Relaxed surfaces of LaGeBO5 (P31)

Miller indices refer to the conventional cell with roughly a = 7.0 Å, c = 6.9 Å. A slab's termination, or an adsorbate's site, needn't be the most stable one. Unless it was free, the lattice is the bulk crystal's, which may come from another functional.

A (11-20) slab (9 B, 9 Ge, 9 La and 45 O atoms), relaxed in r2SCAN with the first 26 atoms held:
72
Lattice="6.8656 0 0 0 12.1524 0 0 0 25.8066" pbc="T T F"
O 2.35 9.405 10.97
B 4.75 6.689 11.328
O 6.103 6.16 11.43
O 2.237 0.847 11.482
B 2.462 5.376 11.479
O 4.639 11.192 11.564
O 2.199 3.962 11.917
O 3.814 5.729 11.887
O 4.621 8.061 11.933
O 1.525 6.34 12.032
La 6.857 0.011 12.407
Ge 3.421 12.116 12.36
B 0.173 6.164 12.541
O 0.062 9.785 12.814
O 6.814 2.354 12.954
La 4.568 3.573 13.216
La 2.28 8.569 13.234
Ge 5.71 8.632 13.216
Ge 1.133 3.557 13.28
O 4.487 0.941 13.393
O 0.044 4.954 13.426
O 6.776 7.249 13.546
O 2.332 11.29 13.497
O 4.526 8.951 14.421
O 2.35 3.329 14.479
B 4.75 0.613 14.836
O 3.356 0.049 7.58
O 2.134 6.777 7.987
B 4.549 0.546 8.052
B 2.227 11.624 8.11
O 4.779 5.115 8.173
O 1.134 0.256 8.323
O 4.584 1.905 8.261
O 5.569 11.848 8.367
O 2.314 10.295 8.476
Ge 3.445 6.011 8.792
La 0.041 6.079 9.041
B 6.799 0.009 9.156
O 0.161 3.641 9.172
O 6.814 8.504 9.329
Ge 5.674 2.621 9.517
Ge 1.18 9.638 9.741
La 2.243 2.57 9.893
O 4.452 7.074 9.879
La 4.62 9.578 9.928
O 6.622 1.175 10.015
O 2.362 5.159 9.986
O 0.117 11.026 10.059
O 4.482 2.97 10.694
O 6.141 0.127 14.861
O 4.589 5.121 14.899
O 2.259 6.956 14.89
B 2.484 11.418 15.052
O 4.632 1.983 15.393
O 2.164 10.004 15.373
O 3.863 11.748 15.376
O 1.574 0.229 15.601
Ge 3.415 6.041 15.868
La 6.852 6.081 15.971
B 0.173 0.073 16.055
O 6.686 3.788 16.638
O 4.562 7.069 16.72
La 4.59 9.449 16.732
La 2.192 2.682 16.758
O 2.261 5.069 16.772
O 0.122 8.339 16.771
O 6.816 10.952 16.794
Ge 5.567 2.461 16.868
Ge 1.22 9.687 16.892
O 6.821 1.2 16.995
O 4.212 2.624 17.911
O 2.587 9.646 17.934

A (10-10) slab (6 B, 6 Ge, 6 La and 30 O atoms), relaxed in r2SCAN with the first 18 atoms held:
48
Lattice="6.8656 0 0 0 7.0162 0 0 0 29.1466" pbc="T T F"
B 0.173 0.455 12.155
O 4.526 3.809 12.389
O 6.776 1.898 12.483
O 2.199 5.253 12.715
O 0.044 6.866 13.526
O 2.237 2.337 13.896
La 4.568 5.565 14.035
Ge 1.133 5.583 14.098
O 6.814 4.378 14.417
O 4.639 0.812 14.871
Ge 3.421 2.011 15.099
La 6.857 2.075 15.115
O 2.35 5.985 15.25
O 4.487 3.374 15.504
O 2.332 1.865 16.496
O 0.062 0.219 16.657
O 4.621 5.302 16.756
B 4.75 3.811 16.918
O 1.847 5.864 8.009
O 4.596 4.506 8.541
Ge 3.303 5.599 8.907
La 6.658 5.545 9.158
O 4.443 6.894 9.459
O 0.036 3.655 10.537
O 2.398 5.271 10.463
B 4.67 0.309 10.829
O 4.455 1.783 10.822
O 6.091 6.969 11.162
Ge 5.665 2.876 11.48
O 1.527 0.332 11.594
La 2.304 2.908 11.617
B 2.48 6.21 11.606
O 3.816 6.714 11.837
O 6.128 3.436 17.245
La 2.226 6.416 17.563
Ge 5.742 6.396 17.62
B 2.459 2.703 17.744
O 1.593 3.86 17.734
O 3.85 3.2 17.901
B 0.22 3.974 18.254
O 4.529 0.227 18.525
O 0.054 5.435 18.495
O 2.108 1.663 18.749
O 0.044 3.339 19.546
La 4.736 2.044 19.997
Ge 1.219 2.162 20.281
O 6.79 1.139 20.791
O 2.687 2.546 21.114
